Relaxed point defects in HoBeSi (P63/mmc)

Each is one defect in a periodic cell, named by the atoms that it adds and removes. Nearby atoms may have rearranged, and its site needn't be the most stable one. Unless it was free, the lattice is the bulk crystal's, which may come from another functional.

One Ho vacancy (Be16Ho15Si16), relaxed in r2SCAN:
47
Lattice="9.6383 -3.3388 0 1.9277 10.0164 0 -5.783 -3.3388 7.9906" pbc="T T T"
Ho 7.704 0.011 0
Ho 5.783 3.339 0
Ho 9.63 3.329 0.001
Ho 3.862 6.667 0
Ho 7.698 6.675 0.001
Si 3.845 -2.219 1.979
Si 7.692 -2.219 2.032
Be 1.913 -1.109 2.024
Be 5.784 -1.109 1.995
Si 1.937 1.118 2.013
Si 5.786 1.119 1.997
Be -0.004 2.211 2.024
Be 3.853 2.225 2.002
Be 7.71 2.226 1.99
Si 0.001 4.439 1.979
Si 3.862 4.451 1.997
Si 7.715 4.454 1.992
Be 1.932 5.563 1.995
Be 5.783 5.564 1.99
Be 9.646 5.569 2.026
Si 1.925 7.771 2.032
Ho 1.928 -3.339 3.995
Ho 5.772 -3.319 3.995
Ho -0.005 -0.003 3.968
Ho 3.846 0.015 3.995
Ho -1.928 3.339 3.995
Ho 1.937 3.323 3.995
Ho 5.788 3.342 4.023
Ho 0.011 6.658 3.995
Si 3.858 -4.432 5.959
Be -3.863 -2.23 5.964
Be 0 -2.226 6
Be 3.851 -2.224 5.996
Si -1.932 -1.115 5.999
Si 1.921 -1.112 5.993
Si 5.782 -1.1 6.012
Be -1.927 1.113 6
Be 1.93 1.114 5.988
Be 5.787 1.128 5.967
Si -0.003 2.22 5.993
Si 3.846 2.221 5.978
Be -0.001 4.447 5.996
Be 3.87 4.447 5.967
Si -1.91 5.557 5.959
Si 1.938 5.558 6.012
Ho -1.915 -3.336 7.99
Ho -3.847 0.01 7.99

One Be vacancy (Be15Ho16Si16), relaxed in r2SCAN:
47
Lattice="9.6383 -3.3388 0 1.9277 10.0164 0 -5.783 -3.3388 7.9906" pbc="T T T"
Ho 0.004 0.001 0.038
Ho 3.849 -0.002 0.006
Ho 7.713 0.003 0.038
Ho 1.929 3.34 0.033
Ho 9.633 3.334 0.006
Ho 7.703 6.673 0.006
Si 7.664 -2.253 1.998
Si 3.84 -2.234 1.998
Be 1.935 -1.111 1.998
Be 5.766 -1.126 1.998
Si 1.97 1.097 1.998
Si 5.792 1.114 1.998
Be 3.87 2.221 1.998
Be 7.715 2.231 1.998
Si 7.696 4.443 1.998
Si 0.008 4.496 1.998
Si 3.863 4.456 1.998
Be 1.931 5.58 1.998
Be 5.783 5.565 1.998
Be 9.619 5.556 1.998
Si 1.933 7.798 1.998
Ho 1.932 -3.337 3.997
Ho 5.776 -3.343 3.99
Ho 0.004 0.001 3.957
Ho 3.849 -0.002 3.989
Ho 7.713 0.003 3.957
Ho 1.929 3.34 3.962
Ho 5.786 3.341 3.997
Ho -0.005 6.673 3.989
Si 3.855 -4.452 6.006
Be -3.858 -2.224 5.997
Be -0.002 -2.227 5.993
Be 3.856 -2.229 5.997
Si -1.926 -1.112 5.988
Si 1.922 -1.116 5.993
Si 5.785 -1.113 5.988
Be -1.923 1.116 5.98
Be 1.925 1.115 5.989
Be 5.781 1.112 5.993
Si 0 2.226 5.98
Si 3.857 2.227 5.998
Be 0 4.449 5.989
Be 3.86 4.454 6.006
Si -1.933 5.562 5.993
Si 1.929 5.565 5.998
Ho 0.003 0.003 7.989
Ho -1.924 3.34 7.989

One Si vacancy (Be16Ho16Si15), relaxed in r2SCAN:
47
Lattice="9.6383 -3.3388 0 1.9277 10.0164 0 -5.783 -3.3388 7.9906" pbc="T T T"
Ho -0.001 0.008 0.008
Ho 3.851 -0.012 0.013
Ho 7.717 -0.005 0.008
Ho 1.93 3.34 0.01
Ho 5.787 3.309 0.006
Ho 9.626 3.342 0.013
Ho 3.832 6.696 0.006
Ho 7.734 6.691 0.011
Si 3.854 -2.232 1.989
Si 7.715 -2.223 2.01
Be 1.923 -1.115 1.998
Be 5.782 -1.113 1.999
Si 1.922 1.115 2.006
Si 5.78 1.111 1.998
Be 0.001 2.226 2.019
Be 3.855 2.225 1.996
Be 7.706 2.223 1.998
Si -0.001 4.446 2.006
Si 3.86 4.455 1.986
Si 7.705 4.454 1.989
Be 1.927 5.565 1.996
Be 5.784 5.565 1.976
Be 9.638 5.564 1.999
Si 1.925 7.789 1.998
Ho 5.785 -3.338 3.986
Ho 0.004 -0.03 3.989
Ho 3.843 0.003 3.982
Ho 7.687 0.019 3.989
Ho 5.782 3.347 3.988
Ho 1.951 3.352 3.984
Ho -0.004 6.665 3.982
Ho 3.862 6.673 3.988
Si 3.863 -4.448 5.993
Be -3.844 -2.223 5.993
Be -0.002 -2.249 5.993
Be 3.864 -2.218 5.993
Si -1.909 -1.115 5.993
Si 1.914 -1.115 5.993
Si 5.791 -1.095 5.993
Be -1.988 1.078 5.993
Be 1.968 1.085 5.993
Be 5.762 1.123 5.993
Si 3.836 2.242 5.993
Be -0.004 4.501 5.993
Be 3.869 4.46 5.993
Si 1.932 5.54 5.993
Si -1.936 5.554 5.993
